Relaxed structures: P-3m1 BaMg2Bi2(0001) on Immm CsO(010)

3 cells of BaMg2Bi2(0001) on 2 of CsO(010), with [01-10] along [100]; the film is strained by +2.7% and +1.7% in the plane and −1.4% along its normal. The learned potential PET-MAD placed the film on the substrate, for up to three pairs of terminations. DFT then relaxed up to 6 Å on each side of the interface, with the rest of the substrate held and the rest of the film rigid, and the same atoms of each slab alone.

The interface (9 Ba, 18 Bi, 24 Cs, 18 Mg and 24 O atoms), relaxed in r2SCAN+rVV10:
93
Lattice="-8.5614 0 0 -4.2807 -7.4847 0 0 0 56" pbc="T T F"
O -8.564 -7.478 7.276
O -4.283 -7.478 7.276
Cs -10.707 -5.69 7.821
Cs -6.426 -5.69 7.821
Cs -6.421 -1.786 7.813
Cs -2.14 -1.786 7.813
O -8.562 -0.004 8.779
O -4.281 -0.004 8.779
O -6.422 -3.743 10.309
O -2.142 -3.743 10.309
Cs -8.56 -5.585 11.089
Cs -4.279 -5.585 11.089
Cs -8.566 -1.895 11.088
Cs -4.285 -1.895 11.088
O -6.421 -3.742 11.819
O -2.14 -3.742 11.819
O -4.281 0 13.505
O 0 0 13.505
Cs -10.702 -5.622 14.258
Cs -6.421 -5.622 14.258
Cs -6.421 -1.863 14.258
Cs -2.14 -1.863 14.258
O -4.281 0 15.011
O 0 0 15.011
O -6.421 -3.742 16.697
O -2.14 -3.742 16.697
Cs -8.561 -5.605 17.45
Cs -4.281 -5.605 17.45
Cs -8.561 -1.88 17.45
Cs -4.281 -1.88 17.45
O -6.421 -3.742 18.203
O -2.14 -3.742 18.203
O -4.231 -0.017 19.905
O -0.037 -0.013 19.884
Cs -6.425 -5.625 20.609
Cs -2.136 -1.889 20.615
Cs -10.687 -5.685 20.704
Cs -6.41 -1.827 20.706
O -4.204 -0.015 21.402
O -0.063 -0.008 21.38
O -10.693 -4.188 23.169
O -6.418 -3.333 23.169
Cs -8.309 -5.59 23.937
Cs -4.472 -5.604 23.853
Cs -8.755 -1.917 23.864
Cs -4.035 -1.933 23.932
O -10.668 -4.034 24.644
O -6.388 -3.49 24.643
Mg -10.75 -4.747 26.502
Mg -6.468 -2.793 26.506
Bi -5.134 -0.024 27.194
Mg -2.214 -0.031 27.222
Bi -4.993 -5.07 27.593
Bi -9.279 -2.472 27.6
Ba -7.935 -5 29.692
Ba -3.656 -2.543 29.692
Ba -7.801 -0.029 29.697
Bi -10.755 -5.019 31.836
Bi -6.474 -2.524 31.836
Bi -2.194 -0.029 31.836
Mg -5.051 -5.019 32.742
Mg -9.332 -2.524 32.742
Mg -5.051 -0.029 32.742
Mg -10.747 -5.019 34.771
Mg -6.466 -2.525 34.771
Mg -2.185 -0.03 34.771
Bi -5.045 -5.019 35.676
Bi -9.326 -2.523 35.676
Bi -5.045 -0.029 35.676
Ba -7.899 -5.019 37.823
Ba -3.619 -2.524 37.823
Ba -7.899 -0.029 37.823
Bi -10.755 -5.019 39.968
Bi -6.474 -2.524 39.968
Bi -2.194 -0.029 39.968
Mg -5.051 -5.019 40.875
Mg -9.332 -2.524 40.875
Mg -5.051 -0.029 40.875
Mg -10.747 -5.019 42.903
Mg -6.466 -2.525 42.903
Mg -2.185 -0.03 42.903
Bi -5.045 -5.019 43.809
Bi -9.326 -2.523 43.809
Bi -5.045 -0.029 43.809
Ba -7.899 -5.018 45.975
Ba -3.618 -2.523 45.975
Ba -7.899 -0.028 45.975
Bi -10.756 -5.024 48.227
Bi -6.476 -2.529 48.227
Bi -2.195 -0.034 48.227
Mg -5.058 -5.02 48.718
Mg -9.339 -2.526 48.718
Mg -5.058 -0.03 48.718

The strained slab of P-3m1 BaMg2Bi2(0001) alone (9 Ba, 18 Bi and 18 Mg atoms), relaxed in r2SCAN+rVV10:
45
Lattice="-8.5614 0 0 -4.2807 -7.4847 0 0 0 35.84" pbc="T T F"
Mg -10.742 -5.027 6.992
Mg -6.462 -2.532 6.992
Mg -2.181 -0.037 6.992
Bi -5.042 -5.023 7.514
Bi -9.323 -2.528 7.513
Bi -5.042 -0.034 7.514
Ba -7.894 -5.024 9.79
Ba -3.613 -2.529 9.792
Ba -7.895 -0.034 9.79
Bi -10.753 -5.024 11.933
Bi -6.472 -2.529 11.933
Bi -2.192 -0.034 11.933
Mg -5.049 -5.025 12.84
Mg -9.33 -2.53 12.84
Mg -5.049 -0.035 12.84
Mg -10.744 -5.025 14.868
Mg -6.464 -2.53 14.868
Mg -2.183 -0.035 14.868
Bi -5.043 -5.024 15.774
Bi -9.323 -2.529 15.774
Bi -5.043 -0.034 15.774
Ba -7.897 -5.025 17.921
Ba -3.616 -2.53 17.921
Ba -7.897 -0.035 17.921
Bi -10.753 -5.024 20.065
Bi -6.472 -2.529 20.065
Bi -2.192 -0.034 20.065
Mg -5.049 -5.025 20.972
Mg -9.33 -2.53 20.972
Mg -5.049 -0.035 20.972
Mg -10.744 -5.025 23
Mg -6.464 -2.53 23
Mg -2.183 -0.035 23
Bi -5.043 -5.024 23.906
Bi -9.323 -2.529 23.906
Bi -5.043 -0.034 23.906
Ba -7.897 -5.024 26.073
Ba -3.616 -2.529 26.073
Ba -7.897 -0.034 26.073
Bi -10.754 -5.029 28.324
Bi -6.473 -2.535 28.324
Bi -2.193 -0.04 28.324
Mg -5.056 -5.026 28.815
Mg -9.336 -2.531 28.815
Mg -5.056 -0.036 28.815
